Relaxed point defects in Ba2YGaTe5 (Cmc21)

Each is one defect in a periodic cell, named by the atoms that it adds and removes. Nearby atoms may have rearranged, and its site needn't be the most stable one. Unless it was free, the lattice is the bulk crystal's, which may come from another functional.

One interstitial H atom (Ba12Ga6HTe30Y6, charge +1), loosely relaxed in r2SCAN+rVV10:
55
Lattice="-6.7003 -10.0813 0 6.7003 -10.0813 0 0 0 14.1484" pbc="T T T"
Te 0.032 -14.14 0.208
Te -2.193 -4.072 0.202
Te 2.246 -4.076 0.2
Te -2.214 -10.965 2.111
Te 2.257 -10.955 2.121
Te 0.027 -0.875 2.105
Y -2.215 -14.191 2.25
Y 2.275 -14.186 2.253
Y 0.027 -4.106 2.25
Te -4.439 -7.082 2.477
Te -0.005 -7.089 2.48
Te 4.472 -7.086 2.472
Ga -4.457 -11.281 3.63
Ga 0.013 -11.288 3.631
Ga 4.501 -11.275 3.631
Te 0.031 -13.872 4.414
Te -2.192 -3.775 4.425
Te 2.247 -3.783 4.424
Ba 0.016 -17.617 5.005
Ba 2.232 -7.55 5.03
Ba -2.232 -7.527 5.056
Te -4.457 -10.053 5.902
Te 0.001 -10.064 5.912
Te 4.507 -10.034 5.894
Ba -2.239 -12.557 6.911
Ba 2.315 -12.499 6.899
Ba 0.019 -2.453 7.045
Te -2.231 -16.076 7.253
Te 2.196 -16.051 7.296
Te 0.001 -5.991 7.278
Te -0.006 -19.362 9.2
Te -2.219 -9.21 9.173
Te 2.242 -9.189 9.178
Y -0.059 -16.274 9.283
Y 2.231 -5.96 9.31
Y -2.236 -5.941 9.312
H -1.042 -11.862 9.51
Te -4.372 -13.057 9.561
Te 0.187 -13.065 9.568
Te 4.424 -13.052 9.572
Ga -4.454 -8.869 10.704
Ga 4.448 -8.879 10.727
Ga 0.015 -8.824 10.698
Te -2.232 -16.366 11.483
Te 2.192 -16.345 11.451
Te -0.003 -6.262 11.49
Ba 0.029 -2.526 12.106
Ba -2.234 -12.609 12.231
Ba 2.315 -12.527 12.281
Te -4.464 -10.073 12.979
Te -0.005 -10.075 12.953
Te 4.528 -10.061 13.011
Ba 0.025 -17.66 14.106
Ba -2.227 -7.592 14.083
Ba 2.235 -7.615 14.104

One interstitial H atom (Ba12Ga6HTe30Y6, atomic moments summing to 0.5 μB), loosely relaxed in r2SCAN+rVV10:
55
Lattice="-6.7003 -10.0813 0 6.7003 -10.0813 0 0 0 14.1484" pbc="T T T"
Te -0.02 -14.147 0.2
Te -2.224 -4.086 0.178
Te 2.195 -4.086 0.186
Te 2.273 -10.943 2.14
Y 2.267 -14.155 2.182
Y -2.299 -14.148 2.208
Te -2.241 -10.966 2.178
Te -0.012 -0.863 2.157
Y -0.023 -4.077 2.267
Te -0.013 -7.067 2.503
Te -4.484 -7.049 2.496
Te 4.458 -7.044 2.5
Ga -4.49 -11.276 3.647
Ga 0.045 -11.194 3.613
Ga 4.475 -11.283 3.655
H -1.742 -13.508 4.291
Te -2.276 -3.778 4.435
Te 2.182 -3.781 4.446
Te 0.086 -13.859 4.49
Ba -0.013 -17.622 5.062
Ba -2.251 -7.524 5.06
Ba 2.227 -7.515 5.062
Te -4.482 -10.037 5.918
Te -0.003 -10.031 5.919
Te 4.462 -10.036 5.917
Ba -0.007 -2.447 7.014
Ba -2.258 -12.481 7.07
Ba 2.24 -12.47 7.088
Te -2.237 -16.03 7.27
Te 2.219 -16.025 7.269
Te -0.011 -5.981 7.28
Te -0.006 -19.258 9.177
Te -2.245 -9.18 9.178
Te 2.232 -9.174 9.179
Y -0.008 -16.035 9.322
Y -2.245 -5.958 9.322
Y 2.224 -5.953 9.32
Te -4.487 -13.058 9.571
Te -0.009 -13.056 9.585
Te 4.476 -13.061 9.576
Ga -4.478 -8.866 10.707
Ga -0.008 -8.865 10.704
Ga 4.463 -8.86 10.703
Te -2.245 -16.363 11.499
Te 2.226 -16.369 11.502
Te -0.009 -6.293 11.5
Ba -2.252 -12.605 12.13
Ba 2.231 -12.61 12.13
Ba -0.006 -2.51 12.132
Te -4.481 -10.087 12.983
Te -0.012 -10.101 12.97
Te 4.455 -10.084 12.975
Ba -0.009 -17.69 14.115
Ba -2.241 -7.631 14.122
Ba 2.213 -7.624 14.119
